Relaxed structures from a DFT study of a vacancy of Si next to interstitial Li in SiO2 (P3221)

They can include metastable forms and reference structures, such as a clean host or a free molecule. Learned potentials proposed many of the starting structures, and made any amorphous part.

A periodic cell (LiO96Si47, charge -2, net moment 1 μB), relaxed in HSE06:
144
Lattice="-12.4556 4.3147 0 -2.4911 -12.9442 0 7.4733 4.3147 10.9336" pbc="T T T"
Si -8.637 -6.395 0.012
Si -3.668 -6.314 0.006
Si -1.209 -2.09 0.031
Si -6.25 -2.013 0.071
Si -6.125 -10.637 0.177
O -7.163 2.507 0.262
O -4.533 -10.396 0.532
O -12.161 -6.152 0.594
O -7.206 -6.136 0.702
O -2.235 -6.062 0.698
O -9.758 -1.754 0.739
O -4.792 -1.801 0.726
O -12.242 2.457 0.737
O -4.707 -6.767 1.148
O -2.301 -2.569 1.115
O -12.229 -2.544 1.08
O -9.695 1.813 1.092
O -2.143 -11.153 1.176
O -9.696 -6.8 1.154
O -7.309 -2.543 1.167
O -4.392 1.973 1.525
Li -6.252 1.726 1.627
Si -3.621 -10.863 1.77
Si -11.163 -6.614 1.778
Si -1.174 -6.556 1.808
Si -6.142 -6.529 1.845
Si -3.709 -2.231 1.831
Si -11.097 2.029 1.803
Si -8.738 -2.305 1.88
O -9.271 -3.756 2.386
O -6.81 0.208 2.402
O -11.652 -7.985 2.452
O -1.67 -7.908 2.524
O -11.573 0.666 2.541
O -1.642 0.739 2.499
O -6.544 -7.857 2.625
O -4.173 -3.569 2.594
O -5.893 3.176 2.809
O -3.537 -9.701 2.894
O -11.141 -5.479 2.931
O -1.017 -5.407 2.923
O -6.06 -5.328 2.917
O -3.504 -1.071 2.918
O 1.425 -1.127 2.936
O -8.736 -1.369 3.182
Si -7.52 -8.687 3.607
Si -2.6 -8.627 3.63
Si -10.137 -4.395 3.581
Si -0.061 -4.33 3.649
Si -7.682 -0.157 3.611
Si -2.57 0.031 3.611
Si -10.048 4.269 3.606
Si -5.117 -4.278 3.683
O -8.565 -7.667 4.344
O -11.012 -3.279 4.347
O -8.616 1.012 4.312
O 1.515 1.08 4.345
O -3.523 -7.537 4.369
O -6.055 -3.219 4.437
O -0.997 -3.235 4.367
O -3.488 1.069 4.409
O -1.664 -9.354 4.724
O -9.169 -5.118 4.65
O -1.598 -0.7 4.687
O -9.1 3.573 4.705
O 0.827 -5.069 4.771
O -4.172 -5.025 4.757
O -4.089 3.63 4.774
O -6.855 -0.737 4.92
Si -8.695 -6.462 5.401
Si -1.186 -2.054 5.45
Si -8.673 2.175 5.401
Si 1.331 2.239 5.444
Si -3.683 -6.377 5.479
Si 1.297 -6.443 5.468
Si -6.259 -2.064 5.55
Si -3.649 2.256 5.471
O -7.258 -6.184 6.067
O -7.252 2.421 6.132
O -2.273 -6.108 6.201
O -9.767 -1.868 6.226
O 0.19 -1.807 6.245
O -4.833 -1.746 6.24
O -2.227 2.511 6.188
O 2.724 2.56 6.186
O 0.191 -6.925 6.541
O -2.331 -2.495 6.498
O 0.255 1.748 6.539
O -4.77 -6.835 6.575
O 2.701 -2.493 6.559
O -4.727 1.817 6.592
O -7.259 6.129 6.578
O -7.276 -2.627 6.681
Si -6.213 -6.559 7.234
Si -1.19 -6.584 7.307
Si -3.715 -2.246 7.282
Si 1.311 -2.24 7.325
Si -1.151 2.022 7.279
Si -6.169 2.057 7.261
Si 3.791 2.116 7.313
Si -8.687 -2.252 7.359
O -4.187 -3.617 7.978
O -1.637 0.648 7.971
O 3.29 0.774 8.045
O -4.188 5.047 7.996
O -1.71 -7.906 8.052
O 0.883 -3.583 8.092
O -6.59 0.725 8.061
O 3.255 -7.842 8.179
O -0.962 -5.383 8.34
O -6.164 -5.319 8.254
O -6.077 3.268 8.33
O 3.934 -5.321 8.368
O -3.518 -1.116 8.417
O 1.453 -1.046 8.405
O -1.004 3.154 8.395
O 3.923 3.276 8.421
Si -5.194 -4.302 9.048
Si -7.581 0.044 9.133
Si -2.563 -0.022 9.109
Si 2.348 0.067 9.148
Si -5.124 4.323 9.086
Si -0.192 4.337 9.146
Si 2.308 -8.587 9.247
Si -0.074 -4.336 9.171
O -6.117 -3.155 9.727
O -1.298 5.345 9.713
O -1.046 -3.23 9.831
O 3.941 -3.15 9.82
O -3.483 1.094 9.817
O -6.061 5.402 9.825
O 1.389 1.133 9.873
O 1.349 -7.566 10.025
O -4.386 -5.064 10.171
O -1.629 -0.716 10.22
O 3.304 -0.637 10.247
O -4.201 3.582 10.18
O 0.865 -5.014 10.276
O -6.685 -0.668 10.272
O 0.734 3.637 10.267
O 5.77 3.596 10.29
Si -1.159 6.564 10.832
Si -6.159 -2.057 10.904
Si -3.668 2.256 10.92

A periodic cell (LiO96Si47, charge -2, net moment 1 μB), relaxed in DD-r2SCAN (41.7% exact exchange):
144
Lattice="-12.2604 4.2471 0 -2.4521 -12.7414 0 7.3562 4.2471 10.7833" pbc="T T T"
Si -8.492 -6.26 0.004
Si -3.606 -6.211 0.012
Si -1.172 -2.027 0.037
Si -6.133 -1.968 0.066
Si -6.02 -10.439 0.209
O -6.986 2.499 0.288
O -4.41 -10.239 0.49
O -11.924 -6.038 0.58
O -7.053 -5.987 0.648
O -2.173 -5.974 0.677
O -4.666 -1.774 0.675
O -9.556 -1.735 0.694
O -11.997 2.426 0.695
O -11.996 -2.506 1.105
O -2.214 -2.54 1.137
O -9.484 1.796 1.125
O -2.065 -10.969 1.208
O -9.494 -6.695 1.172
O -4.612 -6.7 1.156
O -7.144 -2.522 1.177
Li -6.055 1.637 1.57
O -4.265 2.034 1.558
Si -3.561 -10.717 1.747
Si -10.962 -6.523 1.766
Si -6.056 -6.463 1.8
Si -1.147 -6.482 1.795
Si -3.638 -2.231 1.803
Si -10.902 1.983 1.787
Si -8.575 -2.281 1.851
O -9.123 -3.714 2.348
O -11.48 -7.886 2.406
O -6.654 0.161 2.362
O -1.629 0.675 2.43
O -6.572 -7.802 2.475
O -1.663 -7.834 2.465
O -4.148 -3.577 2.497
O -11.405 0.619 2.474
O -3.515 -9.595 2.901
O -10.956 -5.425 2.938
O -1.017 -5.367 2.931
O -5.977 -5.346 2.942
O -3.469 -1.117 2.925
O 1.388 -1.141 2.939
O -6.008 3.096 2.985
O -8.599 -1.344 3.137
Si -9.989 -4.308 3.55
Si -7.447 -8.529 3.586
Si -2.59 -8.5 3.589
Si -0.079 -4.26 3.604
Si -5.064 -4.232 3.627
Si -7.55 -0.148 3.558
Si -2.557 0.023 3.558
Si -9.911 4.21 3.572
O -8.463 1.043 4.207
O -8.441 -7.48 4.298
O -3.499 -7.38 4.274
O -10.871 -3.177 4.252
O -6 -3.149 4.319
O -1.008 -3.145 4.267
O -3.463 1.077 4.323
O 1.468 1.098 4.277
O -1.663 -9.168 4.71
O -9.034 -4.964 4.656
O -4.116 -4.897 4.735
O -1.594 -0.646 4.665
O -8.964 3.557 4.682
O -4.023 3.607 4.704
O 0.802 -4.937 4.753
O -6.761 -0.702 4.884
Si -8.505 2.161 5.327
Si -8.532 -6.299 5.373
Si -3.603 -6.252 5.407
Si 1.299 -6.311 5.4
Si -1.146 -1.998 5.376
Si -3.562 2.244 5.391
Si 1.329 2.232 5.391
Si -6.146 -2.032 5.462
O -7.082 -6.05 5.987
O -7.077 2.397 6.019
O -2.176 -6.013 6.072
O -9.55 -1.837 6.1
O -4.701 -1.751 6.093
O 0.256 -1.772 6.103
O -2.127 2.487 6.051
O 2.741 2.529 6.079
O 0.251 -6.81 6.503
O -4.637 -6.72 6.532
O -2.227 -2.457 6.465
O 2.724 -2.474 6.5
O 0.311 1.741 6.524
O -4.592 1.822 6.544
O -7.109 -2.604 6.618
O -7.084 6.06 6.563
Si -6.082 -6.474 7.164
Si -1.152 -6.5 7.212
Si -3.639 -2.237 7.18
Si 1.315 -2.237 7.213
Si -6.048 2.01 7.172
Si -1.122 1.989 7.189
Si 3.747 2.07 7.24
Si -8.53 -2.25 7.26
O -4.136 -3.597 7.848
O -1.646 0.618 7.826
O -4.134 4.916 7.847
O -1.706 -7.828 7.897
O 0.841 -3.579 7.918
O -6.491 0.668 7.912
O 3.229 0.714 7.903
O 3.172 -7.773 8.024
O -6.058 -5.298 8.238
O -0.982 -5.34 8.279
O 3.871 -5.29 8.295
O -3.506 -1.119 8.319
O 1.42 -1.083 8.322
O -1.046 3.093 8.327
O -6.002 3.175 8.274
O 3.821 3.184 8.38
Si -0.084 -4.272 9.048
Si -5.11 -4.23 8.961
Si -7.469 0.037 9.011
Si -2.566 -0.009 8.975
Si 2.293 0.054 9.024
Si -5.063 4.262 8.971
Si -0.211 4.277 9.025
Si 2.238 -8.441 9.141
O -6.025 -3.071 9.593
O 3.871 -3.068 9.646
O -3.471 1.127 9.638
O -1.258 5.333 9.579
O -5.982 5.375 9.649
O -1.034 -3.133 9.661
O 1.347 1.145 9.697
O 1.298 -7.395 9.868
O -4.28 -4.911 10.108
O -1.649 -0.66 10.107
O -4.154 3.583 10.098
O 0.868 -4.88 10.157
O -6.577 -0.614 10.171
O 3.227 -0.601 10.153
O 0.704 3.609 10.153
O 5.662 3.592 10.204
Si -1.095 6.507 10.722
Si -6.043 -1.996 10.778
Si -3.602 2.247 10.776

A periodic cell (LiO96Si47, charge -2, net moment 1 μB), relaxed in r2SCAN:
144
Lattice="-12.2978 4.2601 0 -2.4596 -12.7802 0 7.3787 4.2601 10.8319" pbc="T T T"
Si -8.517 -6.267 0.016
Si -3.599 -6.208 0.008
Si -10.979 -1.991 0.003
Si -1.168 -2.02 0.036
Si -6.146 -1.959 0.074
Si -6.049 -10.477 0.167
O -6.991 2.546 0.252
O -4.452 -10.249 0.516
O -11.953 -6.054 0.571
O -7.051 -6.022 0.643
O -2.135 -5.981 0.646
O -4.659 -1.753 0.674
O -9.555 -1.715 0.69
O -12.004 2.446 0.669
O -11.997 -2.528 1.144
O -2.077 -11.016 1.21
O -9.512 -6.73 1.199
O -4.585 -6.703 1.185
O -7.144 -2.555 1.199
O -2.193 -2.537 1.171
O -9.484 1.801 1.155
O -4.31 1.862 1.515
Li -6.166 1.688 1.629
Si -3.578 -10.764 1.768
Si -11 -6.557 1.781
Si -6.056 -6.498 1.822
Si -1.14 -6.512 1.804
Si -3.642 -2.24 1.823
Si -10.928 1.98 1.794
Si -8.593 -2.296 1.869
O -9.163 -3.748 2.338
O -6.728 0.129 2.316
O -11.529 -7.94 2.404
O -1.647 0.641 2.426
O -6.523 -7.87 2.486
O -1.679 -7.885 2.451
O -4.155 -3.617 2.485
O -11.447 0.592 2.46
O -3.545 -9.651 2.947
O -5.874 3.011 2.945
O -11.018 -5.457 2.971
O -6.023 -5.366 2.975
O -1.048 -5.4 2.968
O 1.36 -1.163 2.976
O -3.506 -1.138 2.986
O -8.642 -1.381 3.193
Si -7.47 -8.595 3.584
Si -2.611 -8.523 3.609
Si -10.033 -4.323 3.567
Si -0.094 -4.27 3.619
Si -5.089 -4.239 3.642
Si -7.589 -0.146 3.564
Si -2.578 0.025 3.596
Si -9.964 4.22 3.596
O -8.48 -7.49 4.249
O -8.515 1.062 4.209
O -3.541 -7.383 4.268
O -10.931 -3.174 4.257
O -6.026 -3.122 4.313
O -1.032 -3.13 4.263
O -3.491 1.123 4.318
O 1.431 1.12 4.272
O -9.065 -4.958 4.695
O -1.603 -0.615 4.731
O -9.018 3.593 4.742
O -1.673 -9.161 4.76
O -4.135 -4.881 4.781
O 0.796 -4.924 4.797
O -4.033 3.681 4.791
O -6.755 -0.65 4.905
Si -8.546 -6.332 5.365
Si -3.614 -6.261 5.43
Si 1.308 -6.319 5.425
Si -1.138 -1.997 5.411
Si -8.525 2.176 5.357
Si -3.568 2.281 5.426
Si 1.337 2.252 5.416
Si -6.138 -2 5.476
O -7.076 -6.076 5.976
O -7.069 2.422 6.021
O -2.155 -6.028 6.066
O -9.552 -1.822 6.105
O 0.294 -1.78 6.116
O -4.669 -1.724 6.095
O -2.101 2.5 6.065
O 2.783 2.544 6.069
O -2.198 -2.483 6.532
O 0.282 -6.837 6.564
O -4.624 -6.748 6.59
O 2.77 -2.502 6.569
O 0.346 1.744 6.588
O -4.576 1.81 6.604
O -7.074 6.04 6.586
O -7.09 -2.583 6.657
Si -6.102 -6.508 7.189
Si -1.154 -6.531 7.24
Si -3.638 -2.248 7.218
Si -6.059 2.006 7.202
Si -1.115 1.985 7.231
Si 3.776 2.05 7.247
Si -8.54 -2.258 7.283
Si 1.334 -2.261 7.26
O -1.643 0.588 7.849
O -1.719 -7.878 7.911
O -4.162 -3.63 7.856
O -6.526 0.637 7.916
O 3.232 0.68 7.896
O -4.151 4.903 7.869
O 3.204 -7.84 8.007
O 0.848 -3.624 7.957
O -1.022 -5.365 8.33
O -6.117 -5.324 8.28
O -6.042 3.16 8.34
O 3.848 -5.33 8.371
O -3.529 -1.14 8.393
O 1.405 -1.107 8.395
O -1.075 3.083 8.399
O 3.832 3.16 8.417
Si -5.153 -4.239 8.991
Si -2.577 -0.006 9.027
Si -5.092 4.273 9.018
Si 2.258 -8.48 9.147
Si -0.122 -4.277 9.094
Si -7.508 0.04 9.05
Si 2.298 0.059 9.061
Si -0.226 4.292 9.07
O -6.077 -3.054 9.603
O -1.287 5.366 9.607
O -1.077 -3.112 9.678
O 3.856 -3.058 9.669
O -3.495 1.155 9.667
O 1.347 1.173 9.723
O -6.029 5.408 9.674
O 1.303 -7.393 9.843
O -4.325 -4.898 10.171
O -6.603 -0.582 10.239
O -1.65 -0.623 10.192
O 3.257 -0.562 10.21
O -4.174 3.625 10.179
O 0.708 3.65 10.219
O 0.813 -4.867 10.259
O 5.683 3.635 10.263
Si -6.066 -1.992 10.819
Si -1.097 6.549 10.764
